Relaxed structures: Al0.6875Ga0.3125As0.3125P0.6875/Al0.6875Ga0.3125P on AlP(001)

Each layer is strained to the substrate's lattice, and an alloy is one quasirandom cell.

Bulk Al0.6875Ga0.3125As0.3125P0.6875, strained in its (001) plane (11 Al, 5 As, 5 Ga and 11 P atoms), relaxed in r2SCAN+rVV10:
32
Lattice="7.7259 0 0 0 7.7259 0 0 0 11.1434" pbc="T T T"
Ga 0.04 3.86 0.737
Al 3.819 3.903 0.698
Ga 3.871 7.693 0.747
Al 7.723 0 0.786
P 1.941 3.869 2.125
As 5.782 3.872 2.123
P 1.943 7.719 2.127
P 5.788 7.719 2.128
Ga 1.941 1.931 3.491
Ga 5.787 1.888 3.519
Al 1.934 5.794 3.502
Al 5.794 5.84 3.533
P 0.003 1.918 4.871
P 3.862 1.917 4.874
P 0.004 5.81 4.873
P 3.86 5.806 4.875
Ga 3.898 3.859 6.211
Al 7.684 3.869 6.214
Al 0.004 7.721 6.259
Al 3.86 7.724 6.254
As 1.932 3.87 7.63
P 5.787 3.871 7.623
P 1.937 7.716 7.621
P 5.79 7.718 7.624
Al 1.934 1.88 9.01
Al 5.792 1.93 8.978
Al 1.975 5.843 9.049
Al 5.752 5.796 9.018
As 3.867 1.922 10.448
As 7.722 1.911 10.447
As 7.723 5.812 10.449
P 3.866 5.811 10.453

A superlattice of the two layers (33 Al, 6 As, 15 Ga and 42 P atoms), relaxed in r2SCAN:
96
Lattice="7.7259 0 0 0 7.7259 0 0 0 33.0564" pbc="T T T"
Al 0.007 0.004 0.731
Ga 3.856 0.002 0.734
Ga 0.04 3.856 0.698
Al 3.816 3.857 0.694
P 1.929 0.001 2.11
P 5.796 0 2.089
P 1.931 3.861 2.108
As 5.789 3.864 2.102
Ga 1.929 1.93 3.484
Ga 5.796 1.884 3.5
Al 1.931 5.794 3.477
Al 5.795 5.844 3.5
P 3.862 5.808 4.848
P 3.863 1.915 4.853
P 7.725 1.917 4.869
P 0.001 5.812 4.851
Ga 3.899 3.86 6.192
Al 7.683 3.873 6.202
Al 0.003 7.717 6.249
Al 3.86 7.723 6.238
As 1.934 3.872 7.618
P 5.786 3.873 7.611
P 1.938 7.715 7.609
P 5.788 7.717 7.613
Al 1.935 1.88 9
Al 5.792 1.931 8.967
Al 1.976 5.844 9.041
Al 5.752 5.796 9.008
As 3.869 1.921 10.441
As 7.721 1.911 10.44
P 3.868 5.811 10.445
As 7.722 5.813 10.442
Al 3.82 3.904 11.835
Al 7.72 0 11.927
Ga 0.041 3.861 11.877
Ga 3.877 7.691 11.887
P 1.944 3.871 13.263
As 5.78 3.875 13.266
P 1.944 7.717 13.261
P 5.789 7.717 13.283
Ga 1.946 1.927 14.625
Al 1.935 5.798 14.642
Ga 5.784 1.895 14.67
Al 5.796 5.835 14.692
P 0.013 1.925 16.005
P 3.853 1.928 16.025
P 0.015 5.803 16.026
P 3.852 5.799 16.029
Al 0.011 0.007 17.389
Ga 3.849 0.004 17.394
Al 0.004 3.858 17.374
Al 3.861 3.863 17.386
P 5.795 0.004 18.747
P 5.798 3.859 18.743
P 1.929 0.004 18.77
P 1.93 3.86 18.75
Al 1.933 1.937 20.127
Al 5.794 1.933 20.118
Al 1.932 5.79 20.121
Al 5.794 5.794 20.11
P 3.866 1.932 21.488
P 7.724 1.932 21.489
P 3.866 5.795 21.481
P 7.722 5.795 21.483
Al 0.001 3.866 22.851
Ga 3.866 3.866 22.853
Al 0 7.724 22.853
Al 3.863 7.724 22.853
P 1.932 0 24.215
P 5.794 0 24.214
P 1.933 3.863 24.216
P 5.795 3.864 24.215
Al 1.933 1.93 25.58
Ga 5.791 1.932 25.578
Ga 1.934 5.794 25.582
Ga 5.792 5.795 25.579
P 3.864 1.934 26.944
P 7.725 1.935 26.941
P 3.865 5.79 26.944
P 7.724 5.791 26.943
Al 7.72 0 28.299
Al 3.866 3.862 28.313
Al 7.723 3.863 28.31
Ga 3.87 7.724 28.302
P 1.932 3.863 29.674
P 5.794 3.865 29.683
P 1.93 7.724 29.655
P 5.798 7.724 29.679
Al 1.932 1.92 31.028
Al 5.793 1.93 31.047
Al 1.93 5.804 31.03
Al 5.795 5.795 31.051
P 0.01 1.919 32.399
P 3.852 1.921 32.402
P 0.01 5.804 32.408
P 3.852 5.802 32.408
